Relaxed structures from a DFT study of MeOH adsorbed on TiN(111), with a full layer of NH in the places of the next N

They can include metastable forms and reference structures, such as a clean host or a free molecule. Learned potentials proposed many of the starting structures, and made any amorphous part.

A slab (CH16N48O13Ti48), relaxed in r2SCAN+rVV10 with the first 48 atoms held:
126
Lattice="10.3475 0 0 -5.1737 8.9612 0 0 0 27" pbc="T T F"
O 1.725 0 5
O 6.898 0 5
O -0.862 1.494 5
O 4.311 1.494 5
O 1.725 2.987 5
O 6.898 2.987 5
O -0.862 4.481 5
O 4.311 4.481 5
O -3.449 5.974 5
O 1.725 5.974 5
O -0.862 7.468 5
O 4.311 7.468 5
Ti 3.449 0 5.95
Ti 8.623 0 5.95
Ti 0.862 1.494 5.95
Ti 6.036 1.494 5.95
Ti -1.725 2.987 5.95
Ti 3.449 2.987 5.95
Ti 0.862 4.481 5.95
Ti 6.036 4.481 5.95
Ti -1.725 5.974 5.95
Ti 3.449 5.974 5.95
Ti -4.311 7.468 5.95
Ti 0.862 7.468 5.95
N 0 0 7.17
N 5.174 0 7.17
N 2.587 1.494 7.17
N 7.761 1.494 7.17
N 0 2.987 7.17
N 5.174 2.987 7.17
N -2.587 4.481 7.17
N 2.587 4.481 7.17
N 0 5.974 7.17
N 5.174 5.974 7.17
N -2.587 7.468 7.17
N 2.587 7.468 7.17
Ti 1.725 0 8.389
Ti 6.898 0 8.389
Ti -0.862 1.494 8.389
Ti 4.311 1.494 8.389
Ti 1.725 2.987 8.389
Ti 6.898 2.987 8.389
Ti -0.862 4.481 8.389
Ti 4.311 4.481 8.389
Ti -3.449 5.974 8.389
Ti 1.725 5.974 8.389
Ti -0.862 7.468 8.389
Ti 4.311 7.468 8.389
N 3.449 -0.001 9.611
N 8.623 0.001 9.61
N 0.862 1.493 9.611
N 6.036 1.495 9.611
N -1.725 2.988 9.611
N 3.45 2.987 9.61
N 0.862 4.481 9.609
N 6.036 4.481 9.612
N -1.725 5.974 9.611
N 3.45 5.974 9.611
N -4.311 7.467 9.612
N 0.862 7.468 9.609
Ti -0.002 0.002 10.835
Ti 5.175 0.001 10.832
Ti 2.588 1.495 10.834
Ti 7.762 1.494 10.833
Ti 0.001 2.989 10.832
Ti 5.172 2.987 10.836
Ti 2.585 4.479 10.831
Ti 7.758 4.483 10.84
Ti 0.006 5.975 10.833
Ti 5.176 5.975 10.839
Ti -2.59 7.467 10.841
Ti 2.586 7.471 10.831
N -0.861 4.481 12.048
N 4.314 4.478 12.05
N 1.724 5.975 12.048
N -0.861 7.468 12.049
N 4.314 7.471 12.05
N 1.723 0 12.053
N 6.899 0.001 12.051
N -0.862 1.493 12.05
N 4.312 1.495 12.051
N 1.725 2.988 12.051
N 6.896 2.988 12.052
N 6.895 5.974 12.064
Ti 3.456 0.01 13.278
Ti 0.867 1.495 13.283
Ti 6.041 1.5 13.284
Ti -1.718 2.985 13.276
Ti 3.452 2.996 13.288
Ti 0.861 4.484 13.285
Ti 6.043 4.486 13.303
Ti -1.721 5.978 13.284
Ti 3.441 5.978 13.256
Ti -4.305 7.472 13.302
Ti 0.861 7.471 13.285
Ti 3.451 8.959 13.288
N 0 0 14.362
N 5.175 0.001 14.354
N 2.589 1.496 14.354
N 7.763 1.494 14.354
N 0 2.988 14.354
N 5.174 2.989 14.362
N -2.578 4.475 14.355
N 2.59 4.486 14.354
N 0 5.975 14.357
N 5.177 5.974 14.368
N -2.577 7.477 14.352
N 2.59 7.464 14.354
H 4.867 5.969 15.334
H -0.005 0.007 15.377
H 2.585 1.481 15.368
H 7.759 1.491 15.368
H -0.009 2.979 15.369
H 5.175 2.973 15.377
H -2.511 4.397 15.365
H 2.559 4.479 15.368
H -0.034 5.965 15.371
H -2.517 7.512 15.366
H 2.561 7.452 15.368
H -0.007 8.953 15.369
H 6.723 5.946 15.955
O -3.366 5.973 16.892
H 5.298 7.103 17.399
H 5.102 5.337 17.554
C 5.812 6.169 17.661
H 6.112 6.225 18.707

A slab (CH16N48O13Ti48), relaxed in r2SCAN+rVV10 with the first 48 atoms held:
126
Lattice="10.3475 0 0 -5.1737 8.9612 0 0 0 27" pbc="T T F"
O 1.725 0 5
O 6.898 0 5
O -0.862 1.494 5
O 4.311 1.494 5
O 1.725 2.987 5
O 6.898 2.987 5
O -0.862 4.481 5
O 4.311 4.481 5
O -3.449 5.974 5
O 1.725 5.974 5
O -0.862 7.468 5
O 4.311 7.468 5
Ti 3.449 0 5.95
Ti 8.623 0 5.95
Ti 0.862 1.494 5.95
Ti 6.036 1.494 5.95
Ti -1.725 2.987 5.95
Ti 3.449 2.987 5.95
Ti 0.862 4.481 5.95
Ti 6.036 4.481 5.95
Ti -1.725 5.974 5.95
Ti 3.449 5.974 5.95
Ti -4.311 7.468 5.95
Ti 0.862 7.468 5.95
N 0 0 7.17
N 5.174 0 7.17
N 2.587 1.494 7.17
N 7.761 1.494 7.17
N 0 2.987 7.17
N 5.174 2.987 7.17
N -2.587 4.481 7.17
N 2.587 4.481 7.17
N 0 5.974 7.17
N 5.174 5.974 7.17
N -2.587 7.468 7.17
N 2.587 7.468 7.17
Ti 1.725 0 8.389
Ti 6.898 0 8.389
Ti -0.862 1.494 8.389
Ti 4.311 1.494 8.389
Ti 1.725 2.987 8.389
Ti 6.898 2.987 8.389
Ti -0.862 4.481 8.389
Ti 4.311 4.481 8.389
Ti -3.449 5.974 8.389
Ti 1.725 5.974 8.389
Ti -0.862 7.468 8.389
Ti 4.311 7.468 8.389
N 3.449 0 9.612
N 8.623 0 9.609
N 0.863 1.494 9.611
N 6.035 1.494 9.612
N -1.725 2.987 9.61
N 3.45 2.987 9.612
N 0.862 4.481 9.609
N 6.036 4.48 9.611
N -1.725 5.975 9.611
N 3.449 5.974 9.61
N -4.311 7.468 9.611
N 0.862 7.468 9.611
Ti 0 0 10.834
Ti 5.172 0.002 10.839
Ti 2.589 1.493 10.839
Ti 7.765 1.494 10.833
Ti 0 2.99 10.831
Ti 5.173 2.987 10.842
Ti -2.587 4.481 10.833
Ti 2.585 4.484 10.833
Ti 0 5.974 10.834
Ti 5.174 5.974 10.833
Ti -2.586 7.469 10.837
Ti 2.589 7.469 10.831
N 6.901 0.001 12.048
N 9.484 1.494 12.049
N 1.724 2.99 12.048
N 1.725 5.973 12.049
N 4.31 1.491 12.061
N 6.899 2.988 12.052
N -0.862 4.481 12.051
N 4.311 4.482 12.052
N -3.449 5.974 12.05
N -0.865 7.47 12.053
N 4.311 7.468 12.051
N -3.446 8.96 12.053
Ti 3.453 0.006 13.307
Ti 8.621 0.001 13.289
Ti 0.856 1.495 13.268
Ti 6.037 1.5 13.287
Ti -1.726 2.991 13.282
Ti 3.454 2.991 13.286
Ti 0.864 4.479 13.289
Ti 6.042 4.491 13.288
Ti -1.719 5.981 13.282
Ti 3.453 5.975 13.282
Ti -4.309 7.476 13.282
Ti 0.867 7.463 13.268
N -0.002 0.003 14.352
N 2.582 1.498 14.361
N 7.758 1.493 14.359
N 0.002 2.984 14.355
N 5.178 2.994 14.352
N -2.585 4.484 14.356
N 2.587 4.478 14.359
N 0.003 5.974 14.352
N 5.176 5.977 14.356
N -2.586 7.469 14.366
N 2.584 7.468 14.354
N 0.006 8.959 14.361
H 7.77 1.488 15.373
H 2.41 1.59 15.356
H -0.018 2.974 15.369
H 5.174 2.987 15.366
H -2.583 4.477 15.37
H 2.578 4.486 15.373
H -0.013 5.984 15.367
H 5.169 5.976 15.37
H -2.638 7.378 15.376
H 2.584 7.446 15.369
H 0.17 8.855 15.356
H -5.159 8.955 15.367
H 3.538 0.16 16.059
O 3.522 0.129 17.028
H 5.24 1.315 17.183
H 3.703 2.209 17.186
C 4.192 1.28 17.508
H 4.17 1.239 18.596

A slab (CH16N48O13Ti48), relaxed in rev-vdW-DF2 with the first 48 atoms held:
126
Lattice="10.362 0 0 -5.181 8.9737 0 0 0 27.0378" pbc="T T F"
O 1.727 0 5.007
O 6.908 0 5.007
O -0.863 1.496 5.007
O 4.317 1.496 5.007
O 1.727 2.991 5.007
O 6.908 2.991 5.007
O -0.863 4.487 5.007
O 4.317 4.487 5.007
O -3.454 5.982 5.007
O 1.727 5.982 5.007
O -0.863 7.479 5.007
O 4.317 7.479 5.007
Ti 3.454 0 5.958
Ti 8.635 0 5.958
Ti 0.863 1.496 5.958
Ti 6.045 1.496 5.958
Ti -1.727 2.991 5.958
Ti 3.454 2.991 5.958
Ti 0.863 4.487 5.958
Ti 6.045 4.487 5.958
Ti -1.727 5.982 5.958
Ti 3.454 5.982 5.958
Ti -4.317 7.479 5.958
Ti 0.863 7.479 5.958
N 0 0 7.18
N 5.181 0 7.18
N 2.591 1.496 7.18
N 7.772 1.496 7.18
N 0 2.991 7.18
N 5.181 2.991 7.18
N -2.591 4.487 7.18
N 2.591 4.487 7.18
N 0 5.982 7.18
N 5.181 5.982 7.18
N -2.591 7.479 7.18
N 2.591 7.479 7.18
Ti 1.727 0 8.401
Ti 6.908 0 8.401
Ti -0.863 1.496 8.401
Ti 4.317 1.496 8.401
Ti 1.727 2.991 8.401
Ti 6.908 2.991 8.401
Ti -0.863 4.487 8.401
Ti 4.317 4.487 8.401
Ti -3.454 5.982 8.401
Ti 1.727 5.982 8.401
Ti -0.863 7.479 8.401
Ti 4.317 7.479 8.401
N 3.453 0 9.624
N 8.636 0 9.624
N 0.864 1.495 9.624
N 6.044 1.496 9.623
N -1.727 2.992 9.622
N 3.454 2.991 9.623
N 0.864 4.487 9.623
N 6.044 4.488 9.624
N -1.727 5.984 9.624
N 3.455 5.983 9.624
N -4.317 7.479 9.626
N 0.864 7.479 9.622
Ti 5.186 0.001 10.848
Ti 7.771 1.499 10.846
Ti -0.002 2.996 10.848
Ti 5.181 2.993 10.849
Ti -2.589 4.487 10.849
Ti 2.592 4.488 10.849
Ti 0.003 5.984 10.846
Ti 2.59 7.479 10.849
Ti 0.003 0 10.856
Ti 2.59 1.495 10.855
Ti 5.182 5.984 10.855
Ti -2.592 7.481 10.856
N 6.906 0.001 12.065
N -0.863 1.498 12.063
N 4.319 1.496 12.065
N 1.727 2.993 12.065
N 6.909 2.992 12.067
N -0.862 4.486 12.065
N 4.318 4.488 12.067
N 1.727 5.983 12.067
N 6.905 5.985 12.071
N -0.861 7.48 12.063
N 4.321 7.477 12.071
N -3.455 8.972 12.08
Ti 3.455 0.009 13.3
Ti 8.627 0 13.281
Ti 0.871 1.501 13.3
Ti 6.043 1.498 13.298
Ti -1.723 2.986 13.302
Ti 3.46 3.002 13.294
Ti 0.866 4.486 13.298
Ti 6.05 4.49 13.301
Ti -1.723 5.975 13.281
Ti 3.454 5.989 13.301
Ti -4.314 7.485 13.333
Ti 0.857 7.479 13.302
N 5.178 0 14.384
N 10.356 0.004 14.386
N 2.595 1.503 14.381
N 7.775 1.492 14.38
N 0.001 2.989 14.384
N 5.182 2.992 14.381
N -2.588 4.487 14.379
N 2.591 4.488 14.381
N -0.005 5.983 14.38
N 5.18 5.981 14.387
N -2.584 7.476 14.386
N 2.589 7.48 14.379
H 5.159 0 15.408
H 10.169 0.106 15.387
H 7.753 1.485 15.404
H 2.631 1.567 15.403
H 0.011 2.973 15.408
H 5.175 2.98 15.405
H -2.58 4.471 15.402
H 2.583 4.476 15.405
H 0 5.961 15.404
H 5.164 5.953 15.41
H -2.402 7.362 15.387
H 2.571 7.479 15.402
H -3.563 8.782 16.031
O -3.508 8.88 17.006
H -3.673 6.804 17.327
H 5.137 7.7 17.325
C -4.155 7.762 17.601
H -4.085 7.886 18.689

A slab (CH16N48O13Ti48), relaxed in vdW-DF2 with the first 48 atoms held:
126
Lattice="10.6041 0 0 -5.3021 9.1834 0 0 0 27.6696" pbc="T T F"
O 1.768 0 5.124
O 7.069 0 5.124
O -0.883 1.531 5.124
O 4.418 1.531 5.124
O 1.768 3.061 5.124
O 7.069 3.061 5.124
O -0.883 4.592 5.124
O 4.418 4.592 5.124
O -3.535 6.122 5.124
O 1.768 6.122 5.124
O -0.883 7.653 5.124
O 4.418 7.653 5.124
Ti 3.534 0 6.098
Ti 8.837 0 6.098
Ti 0.883 1.531 6.098
Ti 6.186 1.531 6.098
Ti -1.768 3.061 6.098
Ti 3.534 3.061 6.098
Ti 0.883 4.592 6.098
Ti 6.186 4.592 6.098
Ti -1.768 6.122 6.098
Ti 3.534 6.122 6.098
Ti -4.418 7.653 6.098
Ti 0.883 7.653 6.098
N 0 0 7.348
N 5.302 0 7.348
N 2.651 1.531 7.348
N 7.953 1.531 7.348
N 0 3.061 7.348
N 5.302 3.061 7.348
N -2.651 4.592 7.348
N 2.651 4.592 7.348
N 0 6.122 7.348
N 5.302 6.122 7.348
N -2.651 7.653 7.348
N 2.651 7.653 7.348
Ti 1.768 0 8.597
Ti 7.069 0 8.597
Ti -0.883 1.531 8.597
Ti 4.418 1.531 8.597
Ti 1.768 3.061 8.597
Ti 7.069 3.061 8.597
Ti -0.883 4.592 8.597
Ti 4.418 4.592 8.597
Ti -3.535 6.122 8.597
Ti 1.768 6.122 8.597
Ti -0.883 7.653 8.597
Ti 4.418 7.653 8.597
N 3.534 0 9.848
N 8.838 0 9.848
N 0.884 1.53 9.848
N 6.185 1.531 9.847
N -1.767 3.062 9.846
N 3.534 3.061 9.847
N 0.884 4.592 9.847
N 6.185 4.593 9.848
N -1.768 6.123 9.848
N 3.536 6.123 9.848
N -4.418 7.654 9.849
N 0.884 7.654 9.846
Ti 0.003 0 11.108
Ti 5.307 0.001 11.101
Ti 2.651 1.531 11.107
Ti 7.953 1.535 11.098
Ti -0.003 3.066 11.101
Ti 5.301 3.062 11.101
Ti -2.65 4.591 11.101
Ti 2.652 4.592 11.101
Ti 0.003 6.125 11.098
Ti 5.303 6.124 11.108
Ti -2.653 7.656 11.108
Ti 2.65 7.654 11.1
N 7.068 0.001 12.344
N -0.884 1.534 12.342
N 4.419 1.531 12.345
N 1.766 3.062 12.345
N 7.07 3.062 12.345
N -0.883 4.591 12.344
N 4.418 4.592 12.346
N 1.767 6.123 12.345
N 7.067 6.124 12.349
N -0.881 7.654 12.342
N 4.42 7.652 12.348
N -3.536 9.182 12.357
Ti 3.535 0.009 13.616
Ti 8.829 0.001 13.595
Ti 0.89 1.536 13.616
Ti 6.184 1.533 13.614
Ti -1.764 3.056 13.619
Ti 3.541 3.073 13.61
Ti 0.886 4.592 13.614
Ti 6.191 4.596 13.616
Ti -1.764 6.116 13.596
Ti 3.535 6.13 13.616
Ti -4.415 7.66 13.644
Ti 0.877 7.654 13.619
N 5.3 -0.001 14.697
N 10.597 0.004 14.697
N 2.654 1.537 14.696
N 7.954 1.528 14.693
N 0 3.06 14.697
N 5.302 3.062 14.694
N -2.649 4.591 14.692
N 2.651 4.593 14.694
N -0.003 6.123 14.693
N 5.301 6.122 14.701
N -2.644 7.649 14.698
N 2.649 7.655 14.692
H 5.288 0.001 15.717
H 10.448 0.078 15.702
H 7.943 1.52 15.712
H 2.689 1.597 15.713
H 0.007 3.05 15.717
H 5.298 3.053 15.713
H -2.642 4.583 15.711
H 2.645 4.585 15.713
H -0.006 6.109 15.712
H 5.286 6.095 15.72
H -2.508 7.562 15.703
H 2.638 7.657 15.711
H -3.634 9.025 16.538
O -3.598 9.085 17.509
H 5.274 7.895 17.748
H -3.792 6.993 17.75
C -4.277 7.928 18.054
H -4.226 8.019 19.137
